Relaxed structures from a DFT study of these cases:
- the reaction Sn(Me2amd)* + H(Me2amd)(g) → Sn(Me2amd)2* + H* (on O) (Me2amd = N,N'-dimethylacetamidinate) at a top Sn atom (originally bonded to 5 O) on bare rutile SnO2(110)
- a top Sn atom (originally bonded to 5 O) carrying 1 Me2amd (the surface has 1 H on its O atoms; Me2amd = N,N'-dimethylacetamidinate) on bare rutile SnO2(110)
- a top Sn atom (originally bonded to 5 O) carrying 2 Me2amd (the surface has 2 H on its O atoms; Me2amd = N,N'-dimethylacetamidinate) on bare rutile SnO2(110)

They can include metastable forms and reference structures, such as a clean host or a free molecule. Learned potentials proposed many of the starting structures, and made any amorphous part.

A slab (C8H20N4O96Sn48), relaxed in r2SCAN+rVV10 with the first 72 atoms held:
176
Lattice="11.7086 0 0 4.0184 10.9974 0 0 0 32.5" pbc="T T F"
O 7.163 0.916 6
O 9.784 2.749 6
O 12.405 4.582 6
O 3.318 6.415 6
O 5.939 8.248 6
O 8.56 10.081 6
Sn 5.852 0 7.164
Sn 8.473 1.833 7.164
Sn 11.095 3.666 7.164
Sn 13.716 5.498 7.164
Sn 4.628 7.331 7.164
Sn 7.25 9.164 7.164
O 9.682 0.104 7.285
O 4.644 1.728 7.286
O 12.303 1.937 7.285
O 7.265 3.561 7.286
O 3.216 3.77 7.285
O 9.886 5.394 7.286
O 5.837 5.603 7.285
O 12.507 7.226 7.286
O 8.458 7.436 7.285
O 3.42 9.059 7.286
O 11.079 9.269 7.285
O 6.041 10.892 7.286
Sn 11.706 0 7.57
Sn 2.619 1.833 7.57
Sn 5.24 3.666 7.57
Sn 7.861 5.498 7.57
Sn 10.482 7.331 7.57
Sn 13.104 9.164 7.57
O 7.163 0.916 8.616
O 9.784 2.749 8.616
O 12.405 4.582 8.616
O 3.318 6.415 8.616
O 5.939 8.248 8.616
O 8.56 10.08 8.616
O 11.706 0 9.556
O 2.619 1.833 9.556
O 5.24 3.666 9.556
O 7.861 5.499 9.556
O 10.482 7.332 9.556
O 13.103 9.165 9.556
Sn 7.163 0.916 10.634
Sn 9.784 2.749 10.634
Sn 12.405 4.582 10.634
Sn 3.317 6.415 10.634
Sn 5.939 8.248 10.634
Sn 8.56 10.081 10.634
O 9.226 0.756 10.745
O 5.099 1.077 10.744
O 11.847 2.589 10.745
O 7.72 2.91 10.744
O 2.76 4.421 10.745
O 10.341 4.743 10.744
O 5.381 6.254 10.745
O 12.962 6.576 10.744
O 8.002 8.087 10.745
O 3.875 8.409 10.744
O 10.623 9.92 10.745
O 6.496 10.242 10.744
Sn 1.308 0.916 10.898
Sn 3.929 2.749 10.898
Sn 6.551 4.582 10.898
Sn 9.172 6.415 10.898
Sn 11.793 8.248 10.898
Sn 14.414 10.081 10.898
O 11.706 0 12.166
O 2.619 1.833 12.166
O 5.24 3.666 12.166
O 7.861 5.498 12.166
O 10.482 7.331 12.166
O 13.104 9.164 12.166
O 7.194 0.938 12.718
O 5.911 8.229 12.715
O 8.558 10.079 12.706
O 9.825 2.78 12.765
O 12.403 4.582 12.761
O 3.277 6.386 12.766
Sn 5.862 0.009 13.957
Sn 8.512 1.866 14.014
Sn 4.587 7.298 14.012
Sn 7.24 9.157 13.952
O 4.692 1.667 14.098
Sn 11.135 3.685 14.14
O 12.537 7.197 14.142
O 8.408 7.489 14.141
O 11.032 9.336 14.102
O 6.08 10.829 14.143
O 9.657 0.164 14.166
Sn 2.625 1.839 14.217
O 12.274 1.958 14.187
O 7.3 3.52 14.174
Sn 5.231 3.662 14.22
O 3.189 3.814 14.151
O 9.9 5.354 14.194
Sn 7.862 5.5 14.234
Sn 13.673 5.478 14.156
O 5.81 5.65 14.173
Sn 10.488 7.331 14.213
O 3.451 9.007 14.167
Sn 13.094 9.169 14.211
Sn 4.021 10.988 14.229
O 7.157 0.924 15.301
O 5.946 8.245 15.285
O 8.557 10.08 15.31
O 9.75 2.764 15.426
O 3.359 6.402 15.434
O 12.394 4.578 15.457
O 2.741 1.765 16.22
O 5.221 3.619 16.242
O 10.427 7.436 16.213
O 13.048 9.199 16.22
O 7.853 5.516 16.314
O 4.039 10.951 16.29
Sn 5.928 8.247 17.243
Sn 7.173 0.913 17.267
O 11.863 2.619 17.346
O 12.94 6.538 17.298
Sn 8.563 10.082 17.286
Sn 1.357 0.973 17.529
Sn 9.838 2.746 17.476
Sn 3.266 6.408 17.5
O 3.947 8.42 17.544
O 9.179 0.759 17.556
O 5.156 1.02 17.626
O 7.743 2.865 17.572
Sn 6.492 4.546 17.577
O 5.391 6.31 17.55
Sn 9.222 6.462 17.563
O 7.94 8.13 17.604
O 10.594 9.974 17.58
Sn 14.364 10.032 17.566
O 6.515 10.183 17.584
Sn 3.932 2.746 17.707
O 2.706 4.415 17.652
O 10.36 4.742 17.7
Sn 11.81 8.222 17.656
Sn 12.405 4.602 17.959
O 2.658 1.702 18.828
O 10.384 7.447 18.816
O 13.133 9.147 18.85
O 11.698 0.011 18.891
O 5.274 3.675 18.876
O 7.832 5.534 18.915
H 11.234 0.669 19.427
H 8.254 4.966 19.571
N 3.123 6.551 19.63
N 10.003 2.59 19.659
H 7.928 2.38 19.808
H 5.188 6.655 19.833
N 12.222 3.315 19.905
N 12.587 5.93 19.871
H 2.479 3.942 20.246
H 10.65 5.301 20.297
C 13.662 6.565 20.293
C 4.303 7.073 20.309
H 4.362 8.17 20.276
H 8.808 0.976 20.426
C 8.819 2.072 20.354
C 11.15 2.723 20.374
C 1.694 3.4 20.766
C 11.436 5.886 20.767
H 11.017 6.874 20.946
H 2.095 2.411 20.985
H 8.726 2.484 21.361
H 4.333 6.755 21.352
C 13.603 7.317 21.6
H 14.317 8.134 21.611
H 1.477 3.929 21.701
H 11.688 5.414 21.726
H 12.611 7.734 21.746
C 11.175 2.148 21.774
H 10.51 1.295 21.878
H 12.179 1.84 22.046
H 13.817 6.653 22.443
H 10.856 2.907 22.495

A slab (C8H20N4O96Sn48), relaxed in r2SCAN+rVV10 with the first 72 atoms held:
176
Lattice="11.7086 0 0 4.0184 10.9974 0 0 0 32.5" pbc="T T F"
O 7.163 0.916 6
O 9.784 2.749 6
O 12.405 4.582 6
O 3.318 6.415 6
O 5.939 8.248 6
O 8.56 10.081 6
Sn 5.852 0 7.164
Sn 8.473 1.833 7.164
Sn 11.095 3.666 7.164
Sn 13.716 5.498 7.164
Sn 4.628 7.331 7.164
Sn 7.25 9.164 7.164
O 9.682 0.104 7.285
O 4.644 1.728 7.286
O 12.303 1.937 7.285
O 7.265 3.561 7.286
O 3.216 3.77 7.285
O 9.886 5.394 7.286
O 5.837 5.603 7.285
O 12.507 7.226 7.286
O 8.458 7.436 7.285
O 3.42 9.059 7.286
O 11.079 9.269 7.285
O 6.041 10.892 7.286
Sn 11.706 0 7.57
Sn 2.619 1.833 7.57
Sn 5.24 3.666 7.57
Sn 7.861 5.498 7.57
Sn 10.482 7.331 7.57
Sn 13.104 9.164 7.57
O 7.163 0.916 8.616
O 9.784 2.749 8.616
O 12.405 4.582 8.616
O 3.318 6.415 8.616
O 5.939 8.248 8.616
O 8.56 10.08 8.616
O 11.706 0 9.556
O 2.619 1.833 9.556
O 5.24 3.666 9.556
O 7.861 5.499 9.556
O 10.482 7.332 9.556
O 13.103 9.165 9.556
Sn 7.163 0.916 10.634
Sn 9.784 2.749 10.634
Sn 12.405 4.582 10.634
Sn 3.317 6.415 10.634
Sn 5.939 8.248 10.634
Sn 8.56 10.081 10.634
O 9.226 0.756 10.745
O 5.099 1.077 10.744
O 11.847 2.589 10.745
O 7.72 2.91 10.744
O 2.76 4.421 10.745
O 10.341 4.743 10.744
O 5.381 6.254 10.745
O 12.962 6.576 10.744
O 8.002 8.087 10.745
O 3.875 8.409 10.744
O 10.623 9.92 10.745
O 6.496 10.242 10.744
Sn 1.308 0.916 10.898
Sn 3.929 2.749 10.898
Sn 6.551 4.582 10.898
Sn 9.172 6.415 10.898
Sn 11.793 8.248 10.898
Sn 14.414 10.081 10.898
O 11.706 0 12.166
O 2.619 1.833 12.166
O 5.24 3.666 12.166
O 7.861 5.498 12.166
O 10.482 7.331 12.166
O 13.104 9.164 12.166
O 7.19 0.937 12.715
O 5.909 8.229 12.717
O 8.57 10.065 12.707
O 9.822 2.784 12.764
O 12.391 4.6 12.764
O 3.275 6.388 12.766
Sn 5.86 0.009 13.955
Sn 8.511 1.867 14.011
Sn 4.587 7.3 14.013
Sn 7.239 9.157 13.955
O 4.687 1.665 14.11
O 12.277 1.972 14.146
O 3.184 3.814 14.15
Sn 13.675 5.48 14.147
O 8.404 7.486 14.133
O 11.043 9.336 14.129
O 6.092 10.83 14.113
Sn 0.011 0 14.209
O 9.653 0.161 14.162
Sn 2.618 1.837 14.24
O 7.294 3.519 14.174
Sn 5.226 3.661 14.216
Sn 11.135 3.685 14.154
O 9.899 5.355 14.196
Sn 7.859 5.496 14.238
O 5.807 5.65 14.174
O 12.539 7.21 14.182
Sn 10.483 7.33 14.196
O 3.446 9.003 14.165
Sn 13.101 9.179 14.23
O 7.154 0.92 15.289
O 5.945 8.24 15.293
O 8.568 10.066 15.313
O 9.744 2.758 15.426
O 3.36 6.397 15.435
O 12.399 4.601 15.462
O 2.702 1.765 16.248
O 5.203 3.631 16.238
O 10.386 7.44 16.191
O 4.081 10.968 16.215
O 7.841 5.516 16.321
O 13.085 9.227 16.286
Sn 7.158 0.937 17.251
O 11.86 2.64 17.285
O 12.937 6.567 17.33
Sn 5.908 8.276 17.251
Sn 8.564 10.075 17.29
O 9.141 0.745 17.549
Sn 9.836 2.744 17.489
O 7.732 2.877 17.529
Sn 3.264 6.406 17.494
Sn 11.765 8.216 17.546
O 3.91 8.408 17.548
Sn 1.308 0.966 17.643
O 5.157 1.011 17.611
Sn 6.483 4.541 17.575
O 10.357 4.76 17.637
O 5.384 6.329 17.603
Sn 9.209 6.452 17.579
O 7.933 8.119 17.644
O 10.617 9.977 17.59
Sn 14.468 10.143 17.562
O 6.536 10.184 17.576
Sn 3.915 2.739 17.691
O 2.701 4.436 17.681
Sn 12.386 4.582 17.93
O 11.685 0.035 18.835
O 10.41 7.46 18.796
O 2.704 1.691 18.851
O 5.254 3.682 18.866
O 7.887 5.44 18.912
O 13.136 9.147 18.901
H 13.642 8.455 19.361
N 9.98 2.63 19.623
H 7.555 5.888 19.696
N 3.017 6.655 19.652
H 7.915 2.449 19.821
H 5.084 6.772 19.793
N 12.223 3.268 19.852
N 12.522 5.882 19.886
H 10.569 5.227 20.217
H 8.796 0.969 20.27
C 8.816 2.067 20.299
C 11.155 2.63 20.283
H 2.466 3.901 20.252
C 13.589 6.467 20.37
C 4.217 7.077 20.376
H 4.267 8.164 20.524
C 1.675 3.335 20.738
C 11.347 5.77 20.749
H 2.091 2.35 20.936
H 10.94 6.751 20.989
H 8.77 2.384 21.342
H 4.303 6.582 21.344
H 10.585 1.003 21.558
C 11.211 1.89 21.597
H 1.428 3.828 21.687
H 11.569 5.224 21.673
H 12.225 1.583 21.824
C 13.574 7 21.787
H 14.234 7.856 21.903
H 12.571 7.295 22.077
H 10.858 2.527 22.414
H 13.906 6.224 22.482

A slab (C8H20N4O96Sn48), relaxed in r2SCAN+rVV10 with the first 72 atoms held:
176
Lattice="11.7086 0 0 4.0184 10.9974 0 0 0 32.5" pbc="T T F"
O 7.163 0.916 6
O 9.784 2.749 6
O 12.405 4.582 6
O 3.318 6.415 6
O 5.939 8.248 6
O 8.56 10.081 6
Sn 5.852 0 7.164
Sn 8.473 1.833 7.164
Sn 11.095 3.666 7.164
Sn 13.716 5.498 7.164
Sn 4.628 7.331 7.164
Sn 7.25 9.164 7.164
O 9.682 0.104 7.285
O 4.644 1.728 7.286
O 12.303 1.937 7.285
O 7.265 3.561 7.286
O 3.216 3.77 7.285
O 9.886 5.394 7.286
O 5.837 5.603 7.285
O 12.507 7.226 7.286
O 8.458 7.436 7.285
O 3.42 9.059 7.286
O 11.079 9.269 7.285
O 6.041 10.892 7.286
Sn 11.706 0 7.57
Sn 2.619 1.833 7.57
Sn 5.24 3.666 7.57
Sn 7.861 5.498 7.57
Sn 10.482 7.331 7.57
Sn 13.104 9.164 7.57
O 7.163 0.916 8.616
O 9.784 2.749 8.616
O 12.405 4.582 8.616
O 3.318 6.415 8.616
O 5.939 8.248 8.616
O 8.56 10.08 8.616
O 11.706 0 9.556
O 2.619 1.833 9.556
O 5.24 3.666 9.556
O 7.861 5.499 9.556
O 10.482 7.332 9.556
O 13.103 9.165 9.556
Sn 7.163 0.916 10.634
Sn 9.784 2.749 10.634
Sn 12.405 4.582 10.634
Sn 3.317 6.415 10.634
Sn 5.939 8.248 10.634
Sn 8.56 10.081 10.634
O 9.226 0.756 10.745
O 5.099 1.077 10.744
O 11.847 2.589 10.745
O 7.72 2.91 10.744
O 2.76 4.421 10.745
O 10.341 4.743 10.744
O 5.381 6.254 10.745
O 12.962 6.576 10.744
O 8.002 8.087 10.745
O 3.875 8.409 10.744
O 10.623 9.92 10.745
O 6.496 10.242 10.744
Sn 1.308 0.916 10.898
Sn 3.929 2.749 10.898
Sn 6.551 4.582 10.898
Sn 9.172 6.415 10.898
Sn 11.793 8.248 10.898
Sn 14.414 10.081 10.898
O 11.706 0 12.166
O 2.619 1.833 12.166
O 5.24 3.666 12.166
O 7.861 5.498 12.166
O 10.482 7.331 12.166
O 13.104 9.164 12.166
O 7.182 0.955 12.718
O 5.909 8.228 12.717
O 8.558 10.082 12.704
O 9.824 2.783 12.767
O 12.403 4.583 12.753
O 3.286 6.368 12.77
Sn 5.863 0.011 13.95
Sn 7.238 9.155 13.946
Sn 8.514 1.867 14.021
Sn 4.585 7.297 14.02
O 9.645 0.163 14.138
O 4.678 1.666 14.14
Sn 11.137 3.687 14.142
Sn 13.672 5.478 14.15
O 8.408 7.491 14.142
O 3.448 8.996 14.135
O 11.036 9.341 14.109
O 6.088 10.833 14.15
Sn 2.613 1.836 14.237
O 12.278 1.958 14.181
O 7.3 3.522 14.168
Sn 5.236 3.666 14.198
O 3.189 3.802 14.18
O 9.904 5.36 14.196
Sn 7.868 5.5 14.235
O 5.815 5.654 14.173
O 12.541 7.202 14.151
Sn 10.492 7.336 14.211
Sn 13.099 9.173 14.237
Sn 4.012 10.983 14.211
O 7.137 0.935 15.3
O 5.948 8.251 15.295
O 8.558 10.076 15.298
O 9.754 2.764 15.429
O 12.403 4.58 15.442
O 3.366 6.382 15.442
O 5.243 3.648 16.216
O 10.422 7.466 16.21
O 4.012 10.917 16.221
O 2.687 1.761 16.294
O 7.866 5.512 16.318
O 13.085 9.209 16.255
Sn 7.163 0.933 17.266
O 11.884 2.641 17.326
O 12.937 6.519 17.307
Sn 5.906 8.275 17.254
Sn 8.591 10.038 17.261
O 9.152 0.77 17.528
Sn 1.228 0.909 17.534
Sn 9.842 2.741 17.49
O 7.73 2.882 17.541
Sn 3.259 6.408 17.507
O 3.931 8.396 17.531
O 5.118 1.015 17.647
Sn 3.963 2.779 17.592
Sn 6.511 4.559 17.59
O 5.397 6.314 17.594
Sn 9.241 6.458 17.557
O 7.922 8.114 17.627
Sn 11.833 8.233 17.649
O 10.599 9.993 17.584
O 6.559 10.21 17.624
O 2.703 4.39 17.691
O 10.369 4.748 17.657
Sn 14.394 10.076 17.684
Sn 12.391 4.6 18
O 11.718 0.032 18.842
O 5.256 3.653 18.846
O 10.382 7.475 18.804
O 2.663 1.731 18.877
O 7.907 5.452 18.915
O 13.114 9.138 18.89
H 3.081 1.081 19.45
N 9.983 2.612 19.635
N 3.079 6.57 19.646
H 7.568 5.935 19.674
H 7.92 2.385 19.796
H 5.127 6.808 19.832
N 12.21 3.286 19.899
N 12.55 5.921 19.88
H 8.826 0.922 20.255
C 8.819 2.02 20.29
C 11.139 2.642 20.32
H 2.448 3.934 20.307
H 10.61 5.26 20.277
C 13.612 6.575 20.302
C 4.223 7.179 20.313
H 4.215 8.276 20.257
C 1.641 3.4 20.804
C 11.382 5.858 20.756
H 10.951 6.843 20.923
H 2.037 2.427 21.095
H 8.744 2.334 21.332
H 4.279 6.881 21.361
H 14.141 8.246 21.533
H 10.596 1.006 21.592
C 11.169 1.928 21.649
C 13.544 7.341 21.6
H 13.093 3.947 21.719
H 11.623 5.393 21.72
H 12.523 7.627 21.826
H 12.183 1.681 21.943
H 10.736 2.555 22.434
H 13.919 6.733 22.429
